Relaxed surfaces of Pb2ZrTiO6 (I4mm)

Miller indices refer to the conventional cell with roughly a = 5.7 Å, c = 8.5 Å. A slab's termination, or an adsorbate's site, needn't be the most stable one. Unless it was free, the lattice is the bulk crystal's, which may come from another functional.

A (001) slab (36 O, 12 Pb, 6 Ti and 6 Zr atoms), relaxed in r2SCAN with the first 24 atoms held:
60
Lattice="8.0307 0 0 0 8.0307 0 0 0 27.6442" pbc="T T F"
Pb 2.008 2.008 11.715
Pb 6.023 2.008 11.715
Pb 2.008 6.023 11.715
Pb 6.023 6.023 11.715
O 1.949 0 13.256
O 6.081 0 13.256
O 0 1.949 13.256
O 4.015 2.066 13.256
O 2.066 4.015 13.256
O 5.965 4.015 13.256
O 4.015 5.965 13.256
O 0 6.081 13.256
Ti 0 0 13.575
Zr 4.015 0 13.598
Zr 0 4.015 13.598
Ti 4.015 4.015 13.575
O 0 0 15.381
O 4.015 4.015 15.381
O 4.015 0 15.529
O 0 4.015 15.529
Pb 2.008 2.008 15.929
Pb 6.023 2.008 15.929
Pb 2.008 6.023 15.929
Pb 6.023 6.023 15.929
Pb 6.023 2.008 7.48
Pb 6.023 6.023 7.48
O 6.034 0 8.62
O 6.012 4.015 8.62
O 4.186 1.935 8.855
O 7.86 2.08 8.855
O 7.86 5.95 8.855
O 4.186 6.096 8.855
O 2.135 0 9.054
O 1.881 4.015 9.054
Zr 0.123 0 9.3
Ti 3.949 0 9.329
Ti 0.066 4.015 9.329
Zr 3.892 4.015 9.3
O 4.081 0 11.084
O 7.965 4.015 11.084
O 8.018 0 11.177
O 4.028 4.015 11.177
O 6.009 0 17.295
O 6.037 4.015 17.295
O 2.085 0 17.491
O 4.08 1.963 17.471
O 7.966 2.053 17.471
O 1.931 4.015 17.491
O 7.966 5.978 17.471
O 4.08 6.068 17.471
Ti 4.069 0 17.815
Ti 7.977 4.015 17.815
Zr 0.02 0 17.896
Zr 3.996 4.015 17.896
O 4.478 0 19.52
O 7.568 4.015 19.52
O 7.494 0 19.732
O 4.552 4.015 19.732
Pb 6.023 2.008 20.005
Pb 6.023 6.023 20.005

A (100) slab (24 O, 8 Pb, 4 Ti and 4 Zr atoms), relaxed in r2SCAN with the first 16 atoms held:
40
Lattice="5.6786 0 0 0 8.4295 0 0 0 26.4398" pbc="T T F"
Pb 0 0.013 11.8
Ti 2.839 1.874 11.8
O 2.839 3.679 11.8
Pb 0 4.228 11.8
Zr 2.839 6.112 11.8
O 2.839 8.043 11.8
O 1.461 1.555 13.179
O 4.218 1.555 13.179
O 1.378 5.769 13.261
O 4.3 5.769 13.261
Pb 2.839 0.013 14.64
Zr 0 1.897 14.64
O 0 3.828 14.64
Pb 2.839 4.228 14.64
Ti 0 6.089 14.64
O 0 7.894 14.64
Pb 2.124 3.342 6.91
O 1.009 1.578 7.481
O 3.706 2.249 7.878
O 0.313 4.152 8.462
O 0.18 7.501 8.501
Pb 2.421 0.217 8.78
Zr 5.409 2.242 8.884
Ti 0.01 5.921 9.203
O 1.391 1.561 10.327
O 4.234 5.764 10.274
O 4.298 1.585 10.506
O 1.273 5.864 10.487
O 4.22 5.8 15.934
O 1.566 1.649 15.953
O 1.448 5.776 16.113
O 4.284 1.55 16.165
Ti 2.829 1.706 17.237
Zr 3.109 6.456 17.556
Pb 0.418 4.432 17.66
O 2.659 3.287 17.939
O 2.527 8.366 17.977
O 4.812 6.464 18.562
O 1.831 5.793 18.959
Pb 0.715 7.557 19.529

A (001) slab (18 O, 6 Pb, 3 Ti and 3 Zr atoms), relaxed in r2SCAN with the first 12 atoms held:
30
Lattice="5.6786 0 0 0 5.6786 0 0 0 27.4955" pbc="T T F"
O 0 0 11.566
O 2.839 2.839 11.715
Pb 2.839 0 12.115
Pb 0 2.839 12.115
O 1.461 1.461 13.656
O 4.218 1.461 13.656
O 1.461 4.218 13.656
O 4.218 4.218 13.656
Zr 0 0 13.998
Ti 2.839 2.839 13.976
O 2.839 2.839 15.781
O 0 0 15.929
O 0 0 7.687
Pb 2.839 0 7.897
Pb 0 2.839 7.897
O 1.436 1.436 9.284
O 4.242 1.436 9.284
O 1.436 4.242 9.284
O 4.242 4.242 9.284
Ti 0 0 9.55
Zr 2.839 2.839 9.887
Pb 2.839 0 16.456
Pb 0 2.839 16.456
O 1.414 1.414 17.891
O 4.264 1.414 17.891
O 1.414 4.264 17.891
O 4.264 4.264 17.891
Zr 2.839 2.839 18.054
Ti 0 0 18.369
O 0 0 19.99

A (110) slab (18 O, 6 Pb, 3 Ti and 3 Zr atoms), relaxed in r2SCAN with the first 10 atoms held:
30
Lattice="5.8213 0 0 -0.2819 5.8144 0 0 0 25.0968" pbc="T T F"
O 3.895 1.835 11.515
Pb 1.395 1.444 11.574
Pb 4.164 4.352 11.574
O 0.844 4.742 11.632
O 2.47 0.339 13.581
O 5.541 0.267 13.581
Zr 4.143 1.599 13.581
O 2.382 3.276 13.581
O 5.321 3.331 13.581
Ti 1.075 4.522 13.581
O 0.756 4.825 7.547
Pb 1.596 1.354 7.62
O 3.959 1.774 7.64
Pb 4.264 4.154 7.62
O 2.544 0.431 9.541
Ti 4.166 1.577 9.511
O 2.502 3.162 9.452
O 5.232 3.252 9.541
Zr 1.091 4.506 9.523
O 5.465 0.34 9.613
O 0.882 4.706 15.593
O 3.933 1.799 15.66
Pb 1.334 1.513 15.76
Pb 4.093 4.408 15.76
O 5.439 0.364 17.523
Ti 4.127 1.614 17.453
O 2.476 3.187 17.533
Zr 1.069 4.528 17.539
O 2.61 0.396 17.642
O 5.27 3.188 17.642

A (211) slab (60 O, 20 Pb, 10 Ti and 10 Zr atoms), relaxed in r2SCAN with the first 32 atoms held:
100
Lattice="5.8213 0 0 0.8457 19.2031 0 0 0 27.2589" pbc="T T F"
Zr 1.655 6.47 11.907
Zr 4.989 16.072 11.907
O 4.177 2.8 12.363
O 5.804 7.615 12.434
O 1.689 12.401 12.363
O 3.316 17.216 12.434
O 3.054 7.68 12.464
O 6.387 17.282 12.464
Pb 1.677 3.13 12.58
Pb 5.01 12.732 12.58
Ti 4.69 9.097 13.116
Ti 2.203 18.698 13.116
O 2.664 0.626 13.637
O 5.602 0.577 13.614
O 3.115 10.178 13.614
O 5.997 10.228 13.637
O 1.408 5.392 13.685
O 4.741 14.993 13.685
Pb 4.728 5.771 13.795
Pb 2.24 15.372 13.795
Zr 4.425 2.15 14.339
Zr 1.937 11.752 14.339
O 4.459 8.081 14.795
O 1.971 17.683 14.795
O 2.752 3.295 14.866
O 5.823 3.36 14.896
O 6.086 12.896 14.866
O 3.335 12.962 14.896
Pb 1.958 8.412 15.011
Pb 5.292 18.013 15.011
Ti 1.639 4.777 15.548
Ti 4.972 14.378 15.548
O 1.734 6.869 7.332
O 5.297 16.654 7.31
Pb 4.668 2.42 7.758
O 1.081 2.525 7.761
Pb 1.7 12.082 7.84
Ti 1.452 8.2 8.386
O 2.706 9.589 8.416
O 5.575 8.958 8.494
Ti 5.015 17.934 8.457
Pb 1.849 4.813 8.628
Pb 5.154 14.714 8.643
O 3.386 18.816 8.619
O 5.532 11.887 8.73
O 6.339 19.17 8.739
O 4.207 4.43 8.832
O 1.566 14.122 8.904
Zr 1.431 1.253 9.271
Zr 4.381 10.395 9.26
O 2.766 11.915 9.889
O 2.924 2.32 10.017
O 1.391 7.28 9.999
O 4.896 16.8 9.95
O 5.61 2.391 10.13
Pb 2.141 17.238 10.248
Pb 4.675 7.101 10.322
Ti 4.407 3.826 10.618
Ti 1.987 13.567 10.665
O 1.192 0.113 11.221
O 2.831 4.929 11.161
O 5.66 5.094 11.184
O 4.444 9.794 11.186
O 6.157 14.436 11.225
O 3.31 14.616 11.178
Pb 4.424 0.653 11.274
Pb 1.924 10.108 11.515
Pb 1.527 1.536 15.877
O 2.949 5.934 15.954
O 5.942 5.865 16.002
O 1.689 10.582 16.041
O 3.341 15.484 15.972
O 6.285 15.516 15.964
O 4.138 1.118 16.118
Pb 5.182 10.434 16.271
Zr 4.566 7.107 16.863
Zr 2.24 17.123 16.888
O 1.506 3.632 17.187
O 2.986 8.52 17.23
Pb 2.176 13.801 17.152
O 5.983 8.484 17.285
O 6.455 18.346 17.287
O 4.747 13.713 17.424
O 3.794 18.188 17.413
Ti 4.294 0.458 17.804
Ti 2.067 10.082 18.158
O 0.53 11.245 18.326
O 1.821 15.788 18.383
O 2.819 1.361 18.627
O 4.114 6.224 18.642
O 3.307 11.358 18.627
O 5.496 1.596 18.717
Pb 1.691 7.096 18.687
Zr 1.41 2.651 18.866
Zr 4.965 12.442 18.952
Pb 5.488 15.753 19.018
O 1.876 9.103 19.585
Pb 4.24 4.416 19.811
O 2.161 4.009 20.1
O 5.469 13.855 20.156
